Relaxed crystal structures

RuWO4 (P21212), relaxed in r2SCAN+U:
{"group": "P2_12_12", "cell": {"a": 4.689, "b": 4.722, "c": 5.689}, "sites": [["W", "2a", 0, 0, 0.853], ["Ru", "2b", 0, 0.5, 0.3626], ["O", "4c", 0.1751, 0.24, 0.105], ["O", "4c", 0.3512, 0.7497, 0.3801]]}

RuWO4 (Pnc2), relaxed in r2SCAN+U:
{"group": "Pnc2", "cell": {"a": 4.721, "b": 4.725, "c": 5.681}, "sites": [["W", "2a", 0, 0, 0.105], ["Ru", "2b", 0.5, 0, 0.8891], ["O", "4c", 0.1522, 0.248, 0.3666], ["O", "4c", 0.3215, 0.7485, 0.6452]]}

Ru2WO6 (Pna21), relaxed in r2SCAN+U:
{"group": "Pna2_1", "cell": {"a": 14.408, "b": 5.622, "c": 4.656}, "sites": [["W", "4a", 0.9147, 0.8606, 0], ["Ru", "4a", 0.0806, 0.6376, 0.0035], ["Ru", "4a", 0.2534, 0.8808, 0.0134], ["O", "4a", 0.9756, 0.1016, 0.2452], ["O", "4a", 0.8619, 0.1091, 0.7634], ["O", "4a", 0.1317, 0.3838, 0.2556], ["O", "4a", 0.0336, 0.3831, 0.7514], ["O", "4a", 0.3037, 0.1301, 0.2683], ["O", "4a", 0.1917, 0.1207, 0.759]]}

WReO4 (P21212), relaxed in r2SCAN+U:
{"group": "P2_12_12", "cell": {"a": 4.662, "b": 4.853, "c": 5.677}, "sites": [["W", "2a", 0, 0, 0.8557], ["Re", "2b", 0, 0.5, 0.3582], ["O", "4c", 0.1569, 0.2437, 0.1078], ["O", "4c", 0.3478, 0.7503, 0.3907]]}
